Relaxed point defects in Be2Ge2As3P (C2)

Each is one defect in a periodic cell, named by the atoms that it adds and removes. Nearby atoms may have rearranged, and its site needn't be the most stable one. Unless it was free, the lattice is the bulk crystal's, which may come from another functional.

Si in place of one P atom (As48Be32Ge32P15Si, charge -1), relaxed in r2SCAN:
128
Lattice="4.7479 10.7013 -9.5715 -4.7479 10.7013 9.5715 14.3588 0 -4.8018" pbc="T T T"
Ge 16.2 13.263 -11.41
As 14.255 12.018 -10.638
As 10.735 12.146 -9.585
As 16.706 14.823 -9.6
Be 14.94 5.344 -8.918
Be 8.952 8.026 -8.909
Be 14.941 10.708 -8.93
Be 8.961 13.37 -8.912
Be 14.948 16.047 -8.923
As 13.224 9.319 -8.533
As 7.234 12.022 -8.532
As 13.217 14.671 -8.541
Ge 11.326 10.621 -7.777
Ge 5.301 13.271 -7.753
Ge 11.326 15.97 -7.773
P 9.562 9.198 -7.18
Si 3.579 11.764 -7.179
P 9.562 14.548 -7.184
Ge 13.78 7.943 -6.615
Ge 7.782 10.632 -6.623
Ge 13.779 13.298 -6.624
Ge 7.779 15.972 -6.608
Ge 13.796 18.639 -6.619
As 11.884 11.995 -5.855
As 5.897 14.669 -5.857
As 11.886 17.348 -5.859
As 11.884 6.642 -5.845
As 5.911 9.3 -5.835
Be 10.142 8.022 -5.445
Be 4.177 10.653 -5.382
Be 10.145 13.377 -5.447
As 8.356 6.789 -4.794
As 2.37 9.467 -4.779
As 14.352 9.463 -4.803
As 8.359 12.144 -4.804
As 14.351 14.815 -4.809
As 8.357 17.487 -4.802
As 14.342 20.17 -4.819
Be 12.542 21.352 -4.184
Be 6.579 2.675 -4.124
Be 12.574 5.333 -4.135
Be 6.587 8.016 -4.125
Be 12.57 10.698 -4.137
Be 6.578 13.381 -4.132
Be 12.573 16.054 -4.139
Be 6.577 18.72 -4.128
As 10.821 19.999 -3.763
As 10.845 3.961 -3.73
As 4.848 6.649 -3.74
As 10.842 9.322 -3.749
As 4.858 11.993 -3.74
As 10.848 14.674 -3.75
As 4.85 17.345 -3.742
Ge 8.967 5.27 -2.993
Ge 2.944 7.942 -2.979
Ge 8.946 10.626 -2.99
Ge 2.959 13.305 -2.996
Ge 8.953 15.976 -2.984
Ge 2.958 18.649 -2.976
Ge 8.951 21.327 -2.973
P 7.193 3.852 -2.401
P 1.193 6.506 -2.385
P 7.186 9.194 -2.396
P 1.198 11.871 -2.393
P 7.191 14.545 -2.396
P 1.201 17.206 -2.399
P 7.184 19.891 -2.401
Ge 5.412 5.271 -1.828
Ge 11.402 7.941 -1.834
Ge 5.414 10.635 -1.822
Ge 11.405 13.299 -1.832
Ge 5.415 15.975 -1.821
Ge 11.408 18.657 -1.829
Ge 5.414 21.323 -1.818
As 3.518 3.97 -1.056
As 9.504 6.645 -1.067
As 3.52 9.321 -1.065
As 9.51 11.994 -1.064
As 3.518 14.667 -1.063
As 9.512 17.349 -1.064
As 3.512 20.024 -1.055
Be 7.767 2.669 -0.666
Be 1.775 5.347 -0.651
Be 7.769 8.028 -0.657
Be 1.778 10.697 -0.656
Be 7.769 13.377 -0.655
Be 1.781 16.048 -0.652
Be 7.768 18.726 -0.659
As 0.014 4.12 0.005
As 5.984 6.787 -0.014
As 11.975 9.463 -0.023
As 5.985 12.142 -0.012
As 11.976 14.815 -0.019
As 5.983 17.493 -0.009
Be 4.206 8.029 0.654
Be 10.195 10.696 0.656
Be 4.205 13.375 0.657
As 2.487 6.647 1.042
As 8.469 9.318 1.041
As 2.478 11.994 1.041
As 8.467 14.668 1.045
As 2.475 17.35 1.043
Ge 0.589 7.94 1.808
Ge 6.58 10.635 1.797
Ge 0.586 13.3 1.807
Ge 6.572 15.974 1.803
Ge 0.58 18.658 1.801
P -1.177 6.514 2.397
P 4.818 9.196 2.382
P -1.177 11.868 2.395
P 4.813 14.54 2.39
P -1.179 17.222 2.395
Ge 3.042 10.625 2.963
Ge 9.031 13.304 2.972
Ge 3.04 15.977 2.96
As 1.143 9.32 3.726
As 7.132 11.991 3.721
As 1.142 14.674 3.729
Be -0.598 5.337 4.138
Be 5.383 8.012 4.121
Be -0.596 10.699 4.137
Be 5.398 13.379 4.138
Be -0.599 16.054 4.135
As 3.609 12.14 4.78
As 0.105 11.995 5.834
Ge -1.79 13.297 6.597
P -3.555 11.871 7.183
Be -2.97 10.71 8.93

Li in place of one Be atom (As48Be31Ge32LiP16, charge -1), relaxed in r2SCAN:
128
Lattice="4.7479 10.7013 -9.5715 -4.7479 10.7013 9.5715 14.3588 0 -4.8018" pbc="T T T"
Be 17.308 10.717 -13.742
P 17.896 11.951 -12.101
As 14.272 12.006 -10.643
As 16.642 9.407 -9.553
As 10.736 12.148 -9.585
As 16.729 14.812 -9.594
Be 14.937 5.35 -8.917
Be 8.952 8.027 -8.914
Be 14.928 10.694 -8.914
Be 8.949 13.373 -8.911
Be 14.953 16.05 -8.926
As 13.213 9.331 -8.536
As 7.222 12.002 -8.52
As 13.223 14.674 -8.536
Ge 11.326 10.622 -7.776
Ge 5.316 13.321 -7.793
Ge 11.327 15.979 -7.775
P 9.571 9.202 -7.191
P 9.564 14.547 -7.184
Ge 13.784 7.949 -6.624
Ge 7.788 10.603 -6.613
Ge 13.794 13.297 -6.623
Ge 7.783 15.974 -6.61
Ge 13.787 18.659 -6.61
As 11.88 6.659 -5.855
As 11.888 12.002 -5.86
As 11.885 17.353 -5.854
As 5.951 9.279 -5.85
As 5.888 14.669 -5.849
Be 10.139 8.033 -5.448
Li 4.116 10.712 -5.45
Be 10.143 13.374 -5.445
As 14.36 4.146 -4.821
As 8.354 6.799 -4.797
As 14.349 9.472 -4.812
As 8.355 12.143 -4.808
As 14.346 14.822 -4.81
As 8.358 17.494 -4.799
As 14.352 20.169 -4.796
Be 6.579 2.682 -4.127
Be 12.569 5.359 -4.142
Be 6.593 8.019 -4.13
Be 12.57 10.706 -4.138
Be 6.593 13.4 -4.106
Be 12.571 16.06 -4.129
Be 6.579 18.729 -4.128
As 10.831 3.994 -3.755
As 10.843 9.33 -3.75
As 10.844 14.677 -3.751
As 4.843 6.66 -3.74
As 4.896 12.051 -3.685
As 4.853 17.35 -3.741
As 10.85 20.02 -3.74
Ge 8.952 5.288 -2.997
Ge 2.924 7.936 -2.977
Ge 8.944 10.631 -2.992
Ge 2.991 13.306 -2.968
Ge 8.95 15.98 -2.983
Ge 2.959 18.654 -2.98
Ge 8.959 21.329 -2.985
P 7.193 3.853 -2.399
P 1.19 6.495 -2.372
P 7.185 9.202 -2.396
P 1.213 11.873 -2.396
P 7.198 14.557 -2.395
P 1.196 17.222 -2.393
P 7.192 19.899 -2.4
Ge 11.415 2.619 -1.864
Ge 5.412 5.282 -1.832
Ge 11.406 7.952 -1.837
Ge 5.416 10.651 -1.821
Ge 11.405 13.305 -1.832
Ge 5.41 15.976 -1.82
Ge 11.393 18.644 -1.809
Ge 5.417 21.328 -1.822
As 3.52 3.975 -1.057
As 9.509 6.65 -1.068
As 3.52 9.325 -1.07
As 9.507 12 -1.068
As 9.502 17.34 -1.073
As 3.514 20.029 -1.06
As 3.503 14.691 -1.048
Be 7.777 2.676 -0.665
Be 7.771 8.034 -0.66
Be 1.781 10.702 -0.655
Be 7.765 13.379 -0.656
Be 1.775 16.056 -0.652
Be 7.771 18.728 -0.659
Be 1.777 5.352 -0.648
As 5.983 6.796 -0.015
As 11.974 9.471 -0.023
As 5.983 12.144 -0.004
As 11.974 14.823 -0.021
As 5.983 17.5 -0.016
Be 4.205 8.037 0.654
Be 10.193 10.705 0.652
Be 4.204 13.387 0.659
As 2.484 6.652 1.044
As 8.468 9.326 1.041
As 2.479 12.002 1.042
As 8.467 14.673 1.037
As 2.48 17.342 1.026
Ge 0.586 7.953 1.8
Ge 6.575 10.639 1.794
Ge 0.587 13.307 1.804
Ge 6.575 15.982 1.798
Ge 0.611 18.65 1.822
P -1.175 6.522 2.395
P 4.819 9.199 2.388
P -1.176 11.875 2.395
P 4.812 14.552 2.39
P -1.175 17.23 2.397
Ge 3.043 10.631 2.96
Ge 9.031 13.31 2.959
Ge 3.039 15.987 2.957
As 1.144 9.326 3.724
As 7.128 12.002 3.707
As 1.143 14.681 3.726
Be -0.597 5.348 4.135
Be 5.396 8.031 4.132
Be -0.597 10.705 4.135
Be 5.393 13.386 4.128
Be -0.599 16.062 4.135
As 3.609 12.146 4.775
As 0.105 12.002 5.832
Ge -1.792 13.305 6.593
P -3.554 11.874 7.184
Be -2.975 10.708 8.927

Zn in place of one Ge atom (As18Be12Ge11P6Zn, charge -2), relaxed in r2SCAN:
48
Lattice="-3.6185 8.026 -4.7777 3.6185 8.026 4.7777 4.7479 0 -9.5715" pbc="T T T"
As 2.267 6.679 -10.626
As 2.263 11.982 -10.63
Be 0.501 8.032 -10.246
As 4.722 9.463 -9.582
Be 2.996 5.359 -8.956
Be 2.959 10.749 -8.918
As 1.23 9.332 -8.528
Zn 5.304 2.573 -7.755
Ge 5.336 7.96 -7.766
Ge 5.333 13.325 -7.762
P 3.537 1.151 -7.178
P 3.567 6.519 -7.187
P 3.578 11.878 -7.165
Ge 1.804 2.546 -6.6
Ge 1.803 7.957 -6.606
Ge 1.789 13.297 -6.599
As -0.094 6.644 -5.847
As 5.918 9.33 -5.844
As -0.099 11.992 -5.824
Be 4.171 5.329 -5.446
Be -1.799 8.047 -5.416
Be 4.189 10.703 -5.441
As 2.367 4.105 -4.802
As 2.407 9.48 -4.797
As 2.365 14.811 -4.774
Be 0.594 5.344 -4.133
Be 6.565 8.017 -4.103
Be 0.598 10.662 -4.128
As 4.824 6.632 -3.748
As -1.145 9.344 -3.737
As 4.869 11.991 -3.728
Ge 2.953 2.602 -2.976
Ge 2.95 7.954 -2.973
Ge 2.956 13.278 -2.977
P 1.181 1.185 -2.384
P 1.196 6.515 -2.391
P 1.171 11.871 -2.395
Ge -0.583 7.971 -1.873
Ge -0.564 2.662 -1.78
Ge -0.622 13.287 -1.769
As 3.486 9.332 -1.048
Be 1.762 5.349 -0.665
Be 1.75 10.697 -0.664
As 0.023 4.127 0.021
As 0.014 14.846 -0.002
Be 4.196 8.031 0.661
As 2.46 11.995 1.033
As 2.476 6.637 1.06

Si in place of one As atom (As47Be32Ge32P16Si, charge -1), relaxed in r2SCAN:
128
Lattice="4.7479 10.7013 -9.5715 -4.7479 10.7013 9.5715 14.3588 0 -4.8018" pbc="T T T"
Be 17.316 10.711 -13.705
Ge 16.172 13.289 -11.421
As 14.26 12.002 -10.645
As 16.727 9.47 -9.595
As 10.725 12.144 -9.582
As 16.723 14.813 -9.602
Be 14.936 5.34 -8.911
Be 8.955 8.026 -8.914
Be 14.944 10.701 -8.928
Be 8.936 13.37 -8.913
Be 14.947 16.049 -8.925
As 13.222 9.318 -8.532
As 7.2 12.009 -8.514
As 13.217 14.671 -8.536
Ge 11.325 10.619 -7.773
Ge 11.321 15.971 -7.771
P 9.563 9.192 -7.181
P 3.592 11.865 -7.174
P 9.558 14.542 -7.184
Ge 13.78 7.936 -6.618
Ge 7.787 10.632 -6.627
Ge 13.781 13.299 -6.62
Ge 7.773 15.971 -6.61
Ge 13.783 18.652 -6.619
Ge 13.808 2.651 -6.546
As 11.876 6.645 -5.851
As 11.882 11.995 -5.854
As 5.888 14.653 -5.856
As 11.883 17.347 -5.853
As 5.895 9.32 -5.845
Be 10.144 8.022 -5.448
Be 4.153 10.699 -5.439
Be 10.139 13.373 -5.444
Si 14.349 4.172 -4.814
As 8.362 6.784 -4.794
As 14.349 9.457 -4.806
As 8.353 12.138 -4.801
As 14.348 14.814 -4.807
As 8.355 17.488 -4.799
As 14.347 20.171 -4.806
Be 6.576 2.672 -4.124
Be 12.589 5.35 -4.143
Be 6.58 8.019 -4.131
Be 12.573 10.697 -4.137
Be 6.58 13.384 -4.133
Be 12.568 16.049 -4.135
Be 6.578 18.726 -4.128
As 10.866 3.974 -3.76
As 4.851 6.645 -3.739
As 10.849 9.315 -3.747
As 4.857 11.997 -3.742
As 10.843 14.668 -3.744
As 4.849 17.347 -3.744
As 10.846 20.022 -3.75
Ge 8.964 5.255 -2.986
Ge 2.948 7.946 -2.983
Ge 8.953 10.618 -2.991
Ge 2.958 13.298 -2.986
Ge 8.952 15.976 -2.982
Ge 2.962 18.654 -2.975
Ge 8.951 21.322 -2.985
P 7.19 3.844 -2.398
P 1.204 6.512 -2.384
P 7.19 9.187 -2.398
P 1.198 11.865 -2.391
P 7.191 14.544 -2.399
P 1.2 17.217 -2.391
P 7.187 19.894 -2.396
Ge 5.404 5.258 -1.825
Ge 11.422 7.948 -1.828
Ge 5.415 10.625 -1.823
Ge 11.408 13.301 -1.824
Ge 5.416 15.978 -1.827
Ge 11.404 18.654 -1.831
Ge 5.411 21.329 -1.822
As 9.515 6.645 -1.071
As 3.516 9.319 -1.062
As 9.504 11.995 -1.069
As 3.519 14.669 -1.064
As 9.511 17.344 -1.059
As 3.512 20.027 -1.054
As 3.494 3.978 -1.049
Be 7.766 2.669 -0.661
Be 7.769 8.015 -0.658
Be 7.768 13.38 -0.656
Be 1.779 16.047 -0.651
Be 7.768 18.722 -0.656
Be 1.759 5.352 -0.639
Be 1.774 10.694 -0.649
As 5.979 6.783 -0.017
As 11.971 9.47 -0.017
As 5.986 12.14 -0.012
As 11.975 14.814 -0.01
As 5.983 17.486 -0.009
Be 10.194 10.7 0.649
Be 4.208 8.03 0.662
Be 4.207 13.375 0.657
As 2.492 6.651 1.043
As 8.468 9.318 1.034
As 2.479 11.995 1.045
As 8.475 14.647 1.047
As 2.48 17.347 1.044
Ge 0.546 2.658 1.734
Ge 0.589 7.935 1.808
Ge 6.582 10.628 1.811
Ge 0.584 13.296 1.809
Ge 6.594 15.965 1.8
Ge 0.583 18.649 1.808
P -1.178 6.511 2.392
P 4.819 9.194 2.389
P -1.177 11.865 2.398
P 10.781 11.865 2.375
P 4.821 14.54 2.389
P -1.18 17.217 2.397
Ge 3.041 10.623 2.964
Ge 3.047 15.976 2.961
As 1.14 9.321 3.725
As 7.151 12.001 3.708
As 1.145 14.671 3.726
Be -0.588 5.341 4.13
Be 5.392 8.022 4.13
Be -0.598 10.7 4.143
Be 5.405 13.365 4.128
Be -0.599 16.047 4.138
As 3.607 12.142 4.774
As 0.095 12.004 5.838
Ge -1.812 13.288 6.614
Be -2.973 10.714 8.921

B in place of one P atom (As18BBe12Ge12P5, charge -1, atomic moments summing to 0.6 μB), loosely relaxed in r2SCAN:
48
Lattice="-3.6185 8.026 -4.7777 3.6185 8.026 4.7777 4.7479 0 -9.5715" pbc="T T T"
As 2.265 6.649 -10.633
As 2.273 11.999 -10.618
Be 0.484 8.055 -10.495
As 4.756 9.457 -9.551
As 4.756 4.106 -9.529
As 4.748 14.825 -9.525
Be 2.973 5.351 -8.921
Be 2.952 10.704 -8.916
As 1.196 9.313 -8.611
Ge 5.35 13.273 -7.757
Ge 5.191 2.499 -7.678
Ge 5.349 7.951 -7.701
B 3.563 1.297 -7.176
P 3.563 6.52 -7.174
P 3.564 11.854 -7.174
Ge 1.934 2.498 -6.669
Ge 1.777 7.948 -6.644
Ge 1.777 13.272 -6.588
As -0.098 6.648 -5.839
As -0.105 11.972 -5.834
As 5.929 9.314 -5.73
Be 4.152 5.349 -5.428
Be -1.831 8.03 -5.411
Be 4.173 10.706 -5.43
As 2.37 4.102 -4.82
As 2.37 9.455 -4.798
As 2.377 14.825 -4.82
Be 0.593 5.335 -4.133
Be 0.58 10.689 -4.113
Be 6.639 8.05 -3.853
As 4.863 6.644 -3.716
As -1.18 9.346 -3.695
As 4.854 12.001 -3.728
Ge 2.953 2.598 -3.003
Ge 2.96 7.939 -2.964
Ge 2.963 13.3 -2.986
P 1.189 1.167 -2.388
P 1.19 6.505 -2.39
P 1.189 11.873 -2.388
Ge -0.575 2.597 -1.77
Ge -0.58 7.939 -1.815
Ge -0.585 13.3 -1.791
As 3.558 9.344 -1.083
Be 1.8 10.69 -0.663
Be 1.785 5.337 -0.645
Be 4.207 8.031 0.635
As 2.474 6.649 1.062
As 2.484 11.971 1.061

B in place of one P atom (As48BBe32Ge32P15, charge -2), relaxed in r2SCAN:
128
Lattice="4.7479 10.7013 -9.5715 -4.7479 10.7013 9.5715 14.3588 0 -4.8018" pbc="T T T"
Be 17.364 10.805 -13.496
Ge 16.383 13.106 -11.471
As 14.315 12.026 -10.664
As 16.745 9.499 -9.619
As 10.734 12.157 -9.584
As 16.702 14.781 -9.645
Be 14.938 5.35 -8.915
Be 8.95 8.028 -8.91
Be 14.947 10.711 -8.944
Be 8.931 13.37 -8.904
Be 14.965 16.041 -8.937
As 13.225 9.328 -8.535
As 7.174 12.04 -8.506
As 13.224 14.675 -8.543
Ge 11.321 10.625 -7.778
Ge 11.326 15.973 -7.773
Ge 5.12 13.121 -7.691
P 9.558 9.199 -7.179
B 3.579 11.88 -7.189
P 9.554 14.553 -7.184
Ge 13.776 7.946 -6.617
Ge 7.768 10.631 -6.631
Ge 13.787 13.297 -6.627
Ge 7.756 15.961 -6.604
Ge 13.792 18.666 -6.597
As 11.883 12 -5.855
As 5.87 14.635 -5.88
As 11.885 17.357 -5.858
As 11.882 6.643 -5.835
As 5.863 9.351 -5.843
Be 4.094 10.814 -5.65
Be 10.141 8.026 -5.444
Be 10.137 13.378 -5.448
As 8.356 6.794 -4.789
As 14.353 9.468 -4.804
As 8.348 12.147 -4.811
As 14.35 14.82 -4.811
As 8.36 17.495 -4.804
As 14.32 20.204 -4.781
Be 6.583 2.676 -4.125
Be 12.579 5.312 -4.138
Be 6.572 8.043 -4.141
Be 12.57 10.7 -4.137
Be 6.555 13.382 -4.139
Be 12.571 16.06 -4.137
Be 6.578 18.725 -4.127
As 4.828 11.986 -3.799
As 10.841 14.681 -3.751
As 10.865 20.046 -3.753
As 10.874 3.924 -3.705
As 4.85 6.658 -3.741
As 10.841 9.325 -3.742
As 4.851 17.347 -3.748
Ge 8.992 5.255 -2.995
Ge 2.944 7.967 -3.003
Ge 8.941 10.634 -2.997
Ge 2.967 13.32 -3.009
Ge 8.939 15.978 -2.986
Ge 2.959 18.651 -2.976
Ge 8.961 21.324 -2.967
P 7.202 3.85 -2.402
P 1.197 6.517 -2.385
P 7.182 9.201 -2.399
P 1.207 11.876 -2.402
P 7.182 14.54 -2.399
P 1.194 17.219 -2.398
P 7.184 19.894 -2.398
Ge 5.406 10.653 -1.853
Ge 5.418 5.272 -1.831
Ge 11.413 7.941 -1.83
Ge 11.404 13.306 -1.832
Ge 5.411 15.978 -1.824
Ge 11.401 18.666 -1.833
Ge 5.412 21.326 -1.814
As 3.516 3.978 -1.056
As 9.507 6.65 -1.072
As 3.523 9.329 -1.075
As 9.51 11.997 -1.067
As 3.518 14.67 -1.059
As 9.51 17.348 -1.066
As 3.505 20.031 -1.052
Be 7.799 2.663 -0.674
Be 7.772 8.035 -0.659
Be 1.779 10.703 -0.662
Be 7.767 13.38 -0.655
Be 1.782 16.055 -0.655
Be 7.768 18.728 -0.657
Be 1.76 5.341 -0.638
As 0.022 4.079 0.048
As 5.987 6.793 -0.016
As 11.975 9.472 -0.02
As 5.985 12.142 -0.012
As 11.977 14.82 -0.016
As 5.983 17.496 -0.008
Be 4.205 8.032 0.649
Be 10.193 10.704 0.661
Be 4.208 13.377 0.659
As 2.484 6.65 1.044
As 8.466 9.327 1.047
As 2.477 11.995 1.045
As 8.469 14.668 1.046
As 2.473 17.352 1.046
Ge 0.581 7.939 1.808
Ge 6.584 10.648 1.825
Ge 0.587 13.307 1.809
Ge 6.578 15.977 1.808
Ge 0.583 18.672 1.808
P -1.176 6.503 2.397
P 4.819 9.198 2.381
P -1.177 11.873 2.395
P 4.82 14.538 2.393
P -1.179 17.23 2.394
Ge 3.051 10.632 2.972
Ge 9.021 13.315 2.989
Ge 3.05 15.981 2.962
As 1.147 9.325 3.721
As 1.146 14.681 3.729
As 7.156 11.979 3.775
Be -0.603 5.319 4.144
Be 5.4 8.041 4.135
Be -0.595 10.703 4.137
Be 5.419 13.382 4.143
Be -0.598 16.061 4.133
As 3.619 12.146 4.786
As 0.102 12.001 5.836
Ge -1.798 13.299 6.603
P -3.564 11.876 7.193
Be -2.979 10.716 8.948

Fe in place of one Ge atom (As18Be12FeGe11P6, charge -2, atomic moments summing to 3.5 μB), relaxed in r2SCAN:
48
Lattice="-3.6185 8.026 -4.7777 3.6185 8.026 4.7777 4.7479 0 -9.5715" pbc="T T T"
As 2.275 6.67 -10.626
As 2.267 11.956 -10.647
Be 0.52 8.033 -10.25
As 4.723 9.466 -9.579
As 4.781 4.096 -9.521
Be 2.999 5.359 -8.947
Be 2.961 10.739 -8.91
As 1.228 9.331 -8.524
Ge 5.338 7.962 -7.768
Ge 5.334 13.325 -7.763
Fe 5.281 2.562 -7.747
P 3.544 1.166 -7.189
P 3.569 6.521 -7.186
P 3.577 11.88 -7.167
Ge 1.786 2.539 -6.601
Ge 1.805 7.957 -6.604
Ge 1.792 13.3 -6.603
As -0.094 6.657 -5.837
As 5.918 9.332 -5.849
As -0.094 11.993 -5.825
Be 4.164 5.317 -5.454
Be -1.809 8.063 -5.416
Be 4.187 10.707 -5.439
As 2.361 4.103 -4.808
As 2.404 9.475 -4.791
As 2.369 14.818 -4.78
Be 0.591 5.344 -4.132
Be 6.567 8.023 -4.113
Be 0.601 10.672 -4.128
As 4.833 6.626 -3.757
As -1.168 9.368 -3.711
As 4.869 11.998 -3.726
Ge 2.95 2.606 -2.979
Ge 2.95 7.938 -2.979
Ge 2.958 13.29 -2.971
P 1.182 1.183 -2.389
P 1.197 6.501 -2.387
P 1.172 11.879 -2.4
Ge -0.574 7.966 -1.867
Ge -0.564 2.665 -1.79
Ge -0.62 13.292 -1.77
As 3.471 9.319 -1.054
Be 1.77 5.35 -0.653
Be 1.746 10.7 -0.67
As 0.013 14.849 0
Be 4.199 8.035 0.655
As 2.457 11.999 1.024
As 2.48 6.641 1.059

Fe in place of one Ge atom (As18Be12FeGe11P6, atomic moments summing to 3.6 μB), loosely relaxed in r2SCAN:
48
Lattice="-3.6185 8.026 -4.7777 3.6185 8.026 4.7777 4.7479 0 -9.5715" pbc="T T T"
As 2.27 11.949 -10.665
As 2.279 6.639 -10.615
Be 0.539 8.019 -10.224
Be 2.988 5.373 -8.908
Be 2.964 10.728 -8.909
As 1.232 9.323 -8.522
Fe 5.294 2.558 -7.76
Ge 5.336 7.969 -7.761
Ge 5.331 13.309 -7.762
P 3.572 1.128 -7.18
P 3.571 6.529 -7.172
P 3.561 11.876 -7.171
Ge 1.823 2.579 -6.607
Ge 1.788 7.963 -6.601
Ge 1.791 13.309 -6.598
As -0.092 6.647 -5.828
As 5.892 9.329 -5.835
As -0.12 12.007 -5.835
Be 4.156 5.344 -5.448
Be -1.837 8.04 -5.443
Be 4.157 10.72 -5.437
As 2.376 4.107 -4.794
As 2.36 9.469 -4.783
As 2.368 14.81 -4.777
Be 0.589 5.354 -4.125
Be 6.575 8.026 -4.13
Be 0.566 10.729 -4.124
As 4.841 6.628 -3.751
As -1.17 9.32 -3.73
As 4.877 11.996 -3.735
Ge 2.95 2.6 -2.973
Ge 2.952 7.957 -2.979
Ge 2.962 13.301 -2.968
P 1.179 1.171 -2.395
P 1.188 6.521 -2.402
P 1.178 11.875 -2.394
Ge -0.576 2.632 -1.801
Ge -0.587 7.967 -1.827
Ge -0.606 13.3 -1.809
As 3.514 9.318 -1.06
Be 1.766 5.389 -0.669
Be 1.781 10.711 -0.668
As 0.038 4.075 0.036
As 0 9.472 -0.004
As -0.005 14.817 -0.007
Be 4.214 8.04 0.647
As 2.474 6.65 1.044
As 2.471 11.998 1.039

Fe in place of one Ge atom (As18Be12FeGe11P6, charge +2, atomic moments summing to 2.2 μB), loosely relaxed in r2SCAN:
48
Lattice="-3.6185 8.026 -4.7777 3.6185 8.026 4.7777 4.7479 0 -9.5715" pbc="T T T"
As 2.295 6.611 -10.614
Be 0.56 8.011 -10.203
As 4.802 4.065 -9.478
Be 2.973 5.347 -8.859
Be 2.956 10.682 -8.928
As 1.224 9.311 -8.518
Fe 5.284 2.497 -7.767
Ge 5.336 7.972 -7.755
Ge 5.336 13.298 -7.77
P 3.568 6.536 -7.178
P 3.557 11.875 -7.208
P 3.551 1.17 -7.149
Ge 1.78 2.608 -6.589
Ge 1.792 7.97 -6.589
Ge 1.797 13.304 -6.612
As 5.851 3.906 -5.971
As -0.087 6.654 -5.814
As 5.892 9.341 -5.835
As -0.102 11.992 -5.833
Be 4.117 5.354 -5.466
Be -1.85 8.048 -5.465
Be 4.149 10.727 -5.461
As 2.354 4.122 -4.78
As 2.379 9.461 -4.773
As 2.355 14.813 -4.792
Be 6.603 8.051 -4.16
Be 0.569 5.372 -4.105
Be 0.616 10.741 -4.132
As 4.872 6.631 -3.761
As -1.163 9.362 -3.729
As 4.851 11.996 -3.736
Ge 2.95 2.608 -2.976
Ge 2.954 7.943 -2.977
Ge 2.952 13.324 -2.967
P 1.182 1.172 -2.398
P 1.179 6.511 -2.389
P 1.183 11.877 -2.394
Ge -0.565 2.62 -1.784
Ge -0.584 7.971 -1.816
Ge -0.593 13.296 -1.831
As 3.492 9.305 -1.055
Be 1.816 5.381 -0.657
Be 1.778 10.722 -0.662
As -0.001 9.473 -0.005
As -0.002 14.811 -0.004
Be 4.222 8.056 0.638
As 2.476 6.652 1.044
As 2.483 11.993 1.051

Fe in place of one Ge atom (As18Be12FeGe11P6, charge -4, atomic moments summing to 2.3 μB), loosely relaxed in r2SCAN:
48
Lattice="-3.6185 8.026 -4.7777 3.6185 8.026 4.7777 4.7479 0 -9.5715" pbc="T T T"
As 2.227 11.946 -10.653
As 2.276 6.68 -10.616
Be 0.512 8.037 -10.265
As 4.706 9.495 -9.599
As 4.796 4.103 -9.49
Be 3.015 5.367 -8.951
Be 2.946 10.754 -8.922
As 1.228 9.335 -8.554
As 1.264 3.967 -8.508
Fe 5.295 2.57 -7.754
Ge 5.326 7.982 -7.763
Ge 5.335 13.321 -7.769
P 3.603 1.163 -7.207
P 3.566 6.516 -7.186
P 3.582 11.842 -7.161
Ge 1.814 2.509 -6.608
Ge 1.796 7.965 -6.605
Ge 1.805 13.29 -6.592
As -0.103 6.644 -5.817
As 5.925 9.331 -5.81
As -0.092 11.981 -5.816
Be 4.163 5.333 -5.453
Be -1.802 8.06 -5.417
Be 4.196 10.695 -5.429
As 2.364 4.119 -4.824
As 2.412 9.495 -4.784
As 2.359 14.843 -4.767
Be 0.596 5.336 -4.129
Be 6.581 8.016 -4.094
Be 0.594 10.658 -4.128
As 4.84 6.621 -3.756
As -1.189 9.377 -3.732
Ge 2.943 2.604 -2.988
Ge 2.951 7.927 -2.974
Ge 2.959 13.283 -2.972
P 1.172 1.176 -2.38
P 1.21 6.471 -2.382
P 1.165 11.877 -2.409
Ge -0.568 7.964 -1.891
Ge -0.571 2.683 -1.769
Ge -0.643 13.285 -1.755
As 3.453 9.326 -1.041
Be 1.73 10.705 -0.685
Be 1.774 5.343 -0.649
As 0.018 14.869 -0.005
Be 4.181 8.043 0.663
As 2.466 11.995 0.996
As 2.471 6.645 1.057

Fe in place of one Ge atom (As18Be12FeGe11P6, charge -3, atomic moments summing to 2.8 μB), loosely relaxed in r2SCAN:
48
Lattice="-3.6185 8.026 -4.7777 3.6185 8.026 4.7777 4.7479 0 -9.5715" pbc="T T T"
As 2.227 11.938 -10.654
As 2.28 6.681 -10.623
Be 0.507 8.029 -10.256
As 4.706 9.467 -9.582
As 4.797 4.109 -9.49
Be 3.012 5.37 -8.953
Be 2.946 10.749 -8.914
As 1.269 3.966 -8.503
As 1.224 9.329 -8.528
Fe 5.289 2.573 -7.755
Ge 5.343 7.968 -7.767
Ge 5.334 13.338 -7.761
P 3.602 1.163 -7.198
P 3.568 6.528 -7.187
P 3.581 11.878 -7.166
Ge 1.817 2.501 -6.612
Ge 1.802 7.96 -6.602
Ge 1.796 13.304 -6.603
As -0.093 6.644 -5.842
As 5.921 9.33 -5.838
As -0.091 11.995 -5.824
Be 4.164 5.328 -5.446
Be -1.795 8.058 -5.422
Be 4.192 10.704 -5.435
As 2.359 4.097 -4.818
As 2.404 9.479 -4.788
As 2.365 14.814 -4.768
Be 0.593 5.336 -4.132
Be 6.583 8.023 -4.098
Be 0.591 10.664 -4.132
As 4.834 6.636 -3.754
As -1.196 9.386 -3.74
Ge 2.948 2.605 -2.98
Ge 2.949 7.943 -2.967
Ge 2.963 13.265 -2.976
P 1.176 1.187 -2.388
P 1.202 6.49 -2.389
P 1.168 11.869 -2.405
Ge -0.576 7.979 -1.902
Ge -0.563 2.689 -1.769
Ge -0.642 13.273 -1.749
As 3.46 9.33 -1.04
Be 1.768 5.351 -0.655
Be 1.728 10.698 -0.67
As 0.019 14.854 -0.004
Be 4.191 8.037 0.66
As 2.448 11.999 1.017
As 2.482 6.634 1.069
